Relaxed structures: amorphous La92Zr8 oxide

A learned potential made each cell by melting and quenching, and DFT then relaxed it at 0 K.

A cell of the glass, with its volume free (La36O60Zr3), relaxed in r2SCAN+rVV10:
99
Lattice="11.8449 0 0 0 11.8449 0 0 0 11.8449" pbc="T T T"
O 7.175 1.711 0.014
O 10.187 1.686 0.018
La 8.543 11.599 0.178
O 7.088 6.783 0.329
La 2.666 10.97 0.296
La 8.733 3.441 0.574
La 0.343 4.437 0.717
O 3.699 8.794 0.788
O 4.519 3.509 1.175
O 0.661 10.867 1.52
O 1.668 2.543 1.565
La 5.79 5.402 1.645
La 5.497 1.361 1.78
O 10.96 7.833 1.851
La 8.445 7.772 1.987
O 6.885 11.015 1.955
La 11.489 1.272 2.059
La 2.265 7.315 2.09
O 10.564 3.502 2.162
O 9.793 11.294 2.168
O 8.365 5.327 2.425
O 3.82 11.587 2.354
O 7.818 1.827 2.673
O 1.117 5.346 2.811
O 4.035 6.139 2.913
La 3.1 3.917 3.194
La 10.622 5.64 3.285
La 5.083 9.878 3.309
O 6.651 8.016 3.527
La 11.418 9.58 3.475
Zr 8.302 11.811 3.502
O 1.928 8.916 3.599
O 5.961 4.399 3.871
La 2.467 0.548 4.254
O 4.194 2.081 4.278
O 0.087 1.481 4.405
La 8.027 3.424 4.392
O 9.9 7.673 4.354
O 6.829 10.888 4.585
O 9.63 10.6 4.656
La 5.74 6.298 5.128
O 3.786 10.734 5.136
O 8.678 1.205 5.166
O 10.068 4.565 5.292
O 0.84 10.744 5.302
O 2.556 4.273 5.478
La 8.143 8.961 5.485
Zr 2.337 9.314 5.562
O 3.976 7.932 5.743
La 0.371 3.264 6.046
La 10.815 0.134 6.186
O 7.683 6.79 6.229
O 0.848 7.974 6.266
La 6.755 0.442 6.52
O 2.214 1.693 6.578
La 4.329 2.995 6.575
O 6.848 3.006 6.553
La 10.194 6.625 6.612
La 2.434 6.231 6.734
O 0.364 5.269 7.237
O 4.692 5.467 7.243
O 9.879 9.181 7.258
O 6.894 10.029 7.294
O 2.67 9.718 7.589
O 10.815 2.244 7.681
O 4.853 0.816 7.772
La 5.04 8.825 7.849
La 8.667 3.255 8.055
O 0.236 11.471 8.115
La 2.631 0.111 8.179
La 0.345 9.162 8.33
O 8.084 0.84 8.451
O 9.672 5.355 8.474
O 2.077 6.929 8.965
La 8.517 9.951 9.043
O 4.438 3.191 9.388
La 5.472 5.237 9.436
O 6.803 7.859 9.374
La 0.071 5.529 9.52
O 10.765 7.729 9.737
La 11.434 1.167 9.84
La 6.054 1.245 9.909
O 4.193 9.09 9.901
O 7.517 4.195 10.006
La 8.676 6.528 10.302
O 1.82 0.734 10.372
O 0.845 3.515 10.445
O 10.278 10.93 10.384
O 6.816 10.835 10.477
O 1.452 9.335 10.642
Zr 2.798 7.701 10.67
O 4.366 6.405 11.085
La 2.987 2.694 11.195
La 5.951 8.808 11.395
O 10.206 5.106 11.467
O 4.379 0.837 11.563
La 11.205 9.101 11.708
O 1.389 6.589 11.763
O 8.733 8.926 11.761

A cell of the glass, with its volume free (La36O60Zr3), relaxed in r2SCAN+rVV10:
99
Lattice="11.9405 0 0 0 11.9405 0 0 0 11.9405" pbc="T T T"
La 8.268 7.696 0.05
O 4.581 0.484 0.154
O 5.284 3.257 0.442
O 10.703 7.728 0.422
O 4.361 9.311 0.469
O 11.441 2.655 0.569
La 3.942 5.432 0.553
O 7.596 0.501 0.739
O 2.4 3.672 0.787
O 1.106 9.701 0.762
O 10.433 11.404 0.753
O 1.941 0.848 1.048
O 7.412 9.341 1.529
La 7.152 4.392 1.589
O 2.494 6.808 1.823
O 8.56 6.288 1.947
O 11.599 5.349 2.044
La 4.087 1.756 2.228
La 0.353 7.678 2.154
La 0.366 11.509 2.21
O 5.347 6.305 2.444
La 8.611 11.143 2.522
La 0.79 3.341 2.604
La 3.643 8.642 2.648
O 8.884 3.362 2.959
O 5.619 3.366 3.219
La 7.166 7.675 3.405
O 1.608 9.65 3.428
O 4.254 11.74 3.597
O 2.819 3.349 3.819
La 9.929 5.258 3.797
O 10.58 11.087 3.789
O 0.636 1.269 4.055
O 7.717 0.623 4.226
La 4.297 5.145 4.192
O 11.104 7.386 4.232
O 8.074 9.588 4.353
O 5.26 8.702 4.472
La 7.296 2.868 4.736
O 7.693 5.593 4.673
O 0.024 4.286 4.777
O 2.964 7.141 4.833
La 6.094 10.965 4.917
La 2.199 11.286 5.047
La 10.387 1.065 5.23
La 10.448 9.38 5.482
La 0.872 6.383 5.705
La 1.705 2.747 5.955
O 5.077 5.989 6.208
Zr 4.254 7.987 6.241
O 9.055 2.635 6.363
O 3.5 9.972 6.496
O 0.317 10.896 6.528
O 3.018 0.954 6.585
O 6.004 2.87 6.788
La 7.325 6.353 6.853
O 0.035 8.174 6.877
O 9.336 11.531 6.938
O 8.897 8.158 7.003
O 11.742 1.875 7.088
O 6.34 11.603 7.116
O 2.51 4.556 7.179
O 5.928 8.394 7.469
O 11.666 5.565 7.629
O 3.064 7.522 7.881
La 7.601 1.582 8.006
La 10.558 3.604 8.092
La 4.688 4.182 8.093
O 8.626 4.925 8.232
La 1.626 9.406 8.155
La 7.804 9.897 8.158
La 4.299 11.879 8.151
La 11.123 11.867 8.389
La 10.435 7.336 8.565
O 6.154 5.862 8.868
La 1.657 5.833 9.118
O 9.98 9.752 9.247
O 9.699 1.615 9.42
O 3.751 10.036 9.523
O 6.559 3.169 9.64
O 3.751 2.145 9.703
La 4.962 7.833 9.683
O 0.549 7.884 9.697
O 6.291 0.377 9.819
O 0.929 11.116 9.915
Zr 7.593 4.949 10.064
O 0.238 4.186 10.159
O 3.64 5.853 10.282
O 6.99 9.024 10.273
O 9.238 6.249 10.406
Zr 5.36 1.941 10.852
La 1.466 2.378 11.184
La 11.308 9.633 11.189
O 8.623 3.83 11.604
O 6.623 5.989 11.576
La 2.784 10.819 11.554
La 9.425 1.558 11.781
La 6.238 10.712 11.793
La 10.718 5.039 11.903

A cell of the glass, with its volume free (La36O60Zr3), relaxed in r2SCAN+rVV10:
99
Lattice="11.9133 0 0 0 11.9133 0 0 0 11.9133" pbc="T T T"
La 3.837 5.326 0.041
La 9.777 7.697 0.239
O 0.017 2.189 0.396
La 9.84 1.087 0.478
O 4.651 7.395 0.735
La 7.099 10.536 0.713
O 6.131 4.693 0.843
O 2.174 8.822 1.189
O 2.065 0.486 1.346
O 5.008 1.526 1.445
O 8.903 3.06 1.358
O 8.88 5.999 1.487
O 11.869 4.712 1.614
La 6.709 6.827 1.791
O 4.97 10.317 1.828
O 11.25 8.301 1.915
La 0.583 10.403 2.005
La 1.497 2.886 2.166
La 1.117 6.642 2.193
O 10.857 0.082 2.309
O 7.829 0.39 2.292
O 2.882 4.824 2.259
La 6.802 2.559 2.471
O 7.94 8.929 2.505
La 3.8 0.176 2.992
La 10.025 4.572 3.029
La 3.917 8.472 2.991
O 5.338 6.538 3.727
O 2.332 10.274 3.7
La 9.779 7.955 3.82
O 0.001 2.857 4.05
La 7.225 10.678 4.038
O 2.765 2.17 4.109
La 10.137 1.073 4.151
O 8.727 2.937 4.166
O 11.436 6.209 4.186
O 2.373 7.229 4.277
La 3.984 4.764 4.4
O 8.335 6.008 4.43
O 5.775 3.163 4.598
O 5.427 9.16 4.785
O 11.161 9.505 4.844
O 5.172 11.783 5.01
O 8.331 8.982 5.433
O 8.637 11.815 5.38
Zr 1.24 1.954 5.528
La 6.672 7.316 5.538
La 1.342 9.019 5.548
O 11.886 0.486 5.831
La 7.821 4.086 5.854
La 0.407 5.402 6.28
La 5.055 1.693 6.444
O 2.739 4.744 6.447
Zr 4.957 10.206 6.494
La 9.853 10.361 6.627
O 5.719 5.393 6.731
O 3.051 10.069 6.844
O 2.679 1.421 6.925
O 0.486 3.154 6.94
O 9.798 4.688 7.212
O 1.418 7.274 7.268
O 5.539 8.447 7.421
O 7.13 2.54 7.538
La 3.75 6.762 7.643
O 5.829 11.565 7.673
O 0.079 10.125 7.985
La 1.831 11.548 8.22
O 9.564 0.244 8.348
La 10.551 2.411 8.254
La 2.361 3.354 8.628
O 8.787 8.895 8.595
La 9.672 6.484 8.748
O 4.485 2.389 8.807
La 6.009 4.197 8.873
O 0.425 5.145 8.982
La 7.418 0.63 9.168
O 0.685 1.54 9.393
O 3.903 5.203 9.38
O 7.478 6.121 9.388
La 6.75 8.541 9.525
La 1.203 7.313 9.727
O 3.404 8.168 9.679
La 10.493 10.399 9.831
O 11.054 8.16 10.228
O 9.825 2.822 10.361
O 2.786 11.654 10.439
O 6.724 2.449 10.579
O 5.777 10.771 10.718
O 9.996 5.691 10.857
O 8.684 11.413 11.044
La 4.612 1.383 11.095
O 2.594 2.747 11.247
La 11.837 4.279 11.19
Zr 1.29 0.913 11.349
La 8.188 4.288 11.494
La 3.731 9.517 11.518
O 11.819 11.327 11.54
O 1.6 6.03 11.651
O 7.572 8.342 11.675

A cell of the glass, with its volume free (La36O60Zr3), relaxed in r2SCAN+rVV10:
99
Lattice="11.8061 0 0 0 11.8061 0 0 0 11.8061" pbc="T T T"
La 6.275 11.2 0.148
O 4.222 0.682 0.222
O 2.163 2.821 0.342
O 11.58 6.796 0.307
La 6.955 5.952 0.396
La 9.28 8.629 0.431
La 1.301 8.836 0.413
O 1.119 11.182 0.566
O 5.596 4.024 0.942
Zr 7.064 2.579 1.538
O 11.404 3.783 1.491
O 8.555 3.803 1.591
O 7.286 9.154 1.552
O 9.001 6.616 1.657
O 10.381 10.128 1.865
O 8.283 0.999 1.961
La 2.926 11.769 1.999
Zr 1.436 3.066 2.207
O 2.095 5.071 2.174
La 4.901 8.437 2.15
La 11.145 6.001 2.515
O 5.256 10.988 2.465
O 6.134 6.23 2.557
O 2.407 9.551 2.628
O 0.556 1.243 2.765
La 4.494 4.611 2.994
La 8.317 10.774 3.049
La 10.095 2.318 3.102
O 3.11 2.501 3.253
O 6.137 2.683 3.386
La 0.113 10.764 3.462
La 7.942 6.92 3.818
O 3.746 7.078 3.793
O 0.45 7.526 3.876
O 10.106 0.173 4.163
O 0.397 3.681 4.201
La 5.11 0.593 4.389
O 6.111 8.464 4.403
O 9.947 6.013 4.524
O 2.747 11.729 4.479
La 1.875 5.852 4.636
O 8.755 9.01 4.82
La 2.86 9.359 4.984
O 9.046 2.825 5.073
O 7.336 11.565 5.112
La 1.692 1.922 5.358
O 4.434 4.624 5.436
O 0.633 9.854 5.588
La 6.807 3.405 5.661
Zr 6.941 9.632 5.745
O 7.213 5.643 5.835
La 10.88 7.956 5.908
O 4.964 10.403 5.936
La 5.052 6.827 5.968
La 10.367 4.522 6.259
La 9.466 0.627 6.422
O 4.855 1.764 6.359
O 0.393 5.903 6.404
O 2.791 7.376 6.355
O 0.116 0.962 6.804
O 1.825 3.425 7.187
O 6.898 8.566 7.431
O 9.951 10.346 7.529
O 9.625 6.367 7.67
O 9.794 2.674 7.849
La 4.107 3.599 7.782
La 0.497 10.496 7.909
La 5.083 11.687 7.947
O 6.617 3.69 8.001
O 0.293 8.131 8.017
O 7.56 0.32 8.1
La 1.947 6.283 8.141
O 4.811 6.375 8.256
La 7.441 6.072 8.396
O 2.991 10.393 8.563
La 0.139 2.485 8.772
La 8.197 9.927 9.042
O 3.996 1.551 9.186
La 7.98 2.314 9.405
La 10.849 7.219 9.611
O 0.483 0.384 9.69
O 3.143 4.434 9.835
O 0.023 4.877 9.822
La 4.345 8.352 9.925
O 5.84 10.311 9.853
O 8.475 7.674 10.157
O 8.038 4.672 10.361
O 2.107 7.343 10.355
La 2.663 11.647 10.445
O 10.139 2.179 10.674
O 11.184 9.422 10.717
La 4.352 2.803 11.165
O 8.582 10.826 11.164
O 6.699 1.785 11.461
La 10.06 4.284 11.467
La 1.747 5.249 11.459
La 10.783 11.752 11.517
O 3.455 9.68 11.684
O 5.202 7.336 11.798

A cell of the glass, with its volume free (La36O60Zr3), relaxed in r2SCAN+rVV10:
99
Lattice="11.9643 0 0 0 11.9643 0 0 0 11.9643" pbc="T T T"
Zr 10.653 0.62 0.013
O 3.656 0.969 0.002
O 10.768 6.059 0.185
O 3.119 6.553 0.299
O 2.843 10.033 0.252
O 0.669 0.249 0.427
O 1.305 4.256 0.438
O 7.319 2.989 0.472
La 8.058 10.349 0.548
O 10.409 2.485 0.6
La 5.247 1.84 1.342
O 4.717 4.143 1.272
La 4.603 8.572 1.386
O 10.124 8.819 1.447
O 6.864 0.132 1.727
La 11.253 4.443 1.81
O 9.857 11.81 1.757
La 2.472 11.698 1.871
La 0.351 8.286 2.074
O 8.617 5.087 2.188
O 6.922 9.127 2.197
La 8.603 1.837 2.376
La 2.96 5.295 2.354
La 8.644 7.596 2.669
O 5.109 6.78 2.754
La 6.364 4.777 2.858
O 3.502 1.595 2.987
O 0.813 10.334 2.982
O 4.036 10.133 3.059
O 10.903 6.535 3.335
O 1.037 4.462 3.506
O 2.127 7.373 3.496
O 6.622 2.646 3.716
O 10.324 3.059 3.724
La 6.671 10.813 3.834
La 10.567 10.948 3.982
O 8.588 0.346 4.352
O 8.939 9.317 4.372
O 4.393 4.721 4.479
O 7.503 6.393 4.613
La 0.444 2.59 4.792
La 9.393 4.95 4.846
La 2.327 9.605 4.758
La 4.395 2.373 4.959
La 0.555 6.377 5.02
La 5.153 7.003 5.123
O 11.887 0.402 5.365
O 0.26 8.761 5.462
O 6.223 9.197 5.527
O 5.789 0.308 5.679
La 7.711 1.706 6.077
O 11.867 4.204 6.324
La 8.245 8.156 6.319
O 3.642 8.317 6.374
O 10.178 6.581 6.525
O 2.945 11.147 6.458
O 2.403 2.354 6.562
O 8.543 3.976 6.698
O 5.672 2.988 6.91
La 5.075 10.49 7.059
O 1.496 6.653 7.267
La 1.168 0.206 7.402
O 6.479 6.923 7.458
La 11.689 8.267 7.713
La 1.999 4.386 7.785
O 8.536 1.12 8.124
La 6.715 4.709 8.101
O 11.744 10.51 8.246
La 10.401 4.817 8.271
Zr 3.139 7.745 8.26
O 8.337 9.29 8.378
La 4.31 1.819 8.487
La 9.623 11.237 8.941
O 3.544 5.951 9.005
O 4.555 9.069 8.998
O 5.722 0.153 9.122
O 1.622 8.512 9.254
O 2.436 0.159 9.432
O 0.394 4.283 9.405
O 10.761 6.994 9.55
O 8.611 4.097 9.635
O 5.689 3.191 9.724
O 2.953 3.269 9.694
La 6.7 8.101 9.741
O 11.466 0.805 10.061
La 7.579 1.922 10.135
O 6.416 5.895 10.454
La 0.887 10.358 10.619
La 4.321 10.991 10.637
La 1.083 6.125 10.933
O 10.428 10.006 10.881
La 1.406 2.206 10.967
La 4.419 4.817 10.971
O 8.793 0.192 11.072
Zr 10.311 7.99 11.323
O 5.99 9.586 11.497
O 8.331 7.663 11.603
La 8.334 5.101 11.701
O 0.401 8.241 11.756

A cell of the glass, with its volume free (La36O62Zr4), relaxed in r2SCAN+rVV10:
102
Lattice="12.0824 0 0 0 12.0824 0 0 0 12.0824" pbc="T T T"
La 6.374 0.291 0.342
La 9.832 6.354 0.425
La 7.179 8.705 0.402
O 2.304 10.583 0.449
O 1.323 1.823 0.715
O 4.457 4.649 0.672
O 4.166 0.816 0.789
O 7.293 2.448 0.819
O 5.117 7.382 0.917
O 9.945 4.065 1.13
La 0.613 8.929 1.09
O 7.697 5.909 1.252
La 9.928 11.035 1.279
La 0.206 3.767 1.561
O 9.509 8.54 1.582
La 4.088 9.442 1.626
O 11.745 6.331 1.889
O 2.473 7.487 1.923
O 6.148 10.398 1.908
La 2.297 0.338 2.202
O 0.085 10.992 2.361
La 7.892 3.904 2.632
La 4.454 5.934 2.714
O 2.047 4.702 2.879
O 8.698 11.712 3.092
Zr 1.241 6.451 3.351
O 0.261 8.432 3.639
O 2.809 10.403 3.569
O 11.762 2.997 3.703
La 10.065 7.514 3.654
O 5.937 4.669 3.944
O 5.4 7.845 4.009
La 7.109 10.228 4.032
O 3.441 1.641 4.242
O 8.865 5.61 4.238
Zr 0.594 10.355 4.29
O 8.58 2.656 4.556
O 1.06 0.251 4.666
O 11.846 6.001 4.816
La 9.686 0.627 4.89
O 2.547 6.858 4.896
O 8.333 8.419 4.852
La 1.352 2.552 5.238
La 10.327 4.131 5.268
La 5.162 2.985 5.392
O 11 10.499 5.439
La 6.897 6.469 5.511
O 5.375 10.681 5.478
La 3.364 11.846 5.542
La 3.929 8.652 5.583
O 8.125 11.424 6.009
O 1.634 9.748 6.085
O 11.249 1.882 6.462
La 0.69 7.392 6.486
O 3.234 3.587 6.554
O 6.122 4.39 6.998
O 5.065 7.274 6.985
La 9.209 9.299 6.963
O 2.119 0.886 7.103
O 4.941 1.463 7.298
La 0.241 11.543 7.42
O 7.832 7.331 7.546
La 6.284 11.564 7.543
O 10.466 4.469 7.587
O 10.843 7.662 7.676
La 3.968 5.474 7.926
Zr 2.951 2.246 8.331
O 1.801 6.499 8.255
O 4.609 10.126 8.252
Zr 10.908 2.571 8.409
O 1.154 3.217 8.467
O 10.539 10.391 8.53
O 7.669 10.09 8.627
O 9.011 1.911 8.799
La 6.635 2.779 8.777
La 9.146 6.011 8.85
La 6.08 8.304 9.016
O 11.53 0.789 9.176
O 1.303 10.588 9.371
O 4.314 3.457 9.468
La 11.874 8.766 9.707
La 0.514 5.135 9.763
La 9.089 11.673 9.827
O 6.691 0.745 10.037
O 2.752 1.113 10.04
O 4.744 6.479 9.96
O 7.806 4.31 10.112
La 3.492 10.855 10.197
O 10.972 3.567 10.251
O 10.747 6.63 10.422
O 7.659 7.283 10.672
La 0.46 0.188 11.108
O 1.285 7.803 11.233
O 5.139 9.686 11.33
La 9.155 2.726 11.446
La 6.309 5.418 11.528
O 1.752 4.602 11.617
O 11.389 10.116 11.565
La 3.106 6.58 11.694
O 10.267 0.704 11.812
La 3.366 2.785 11.765
O 8.14 10.775 11.842
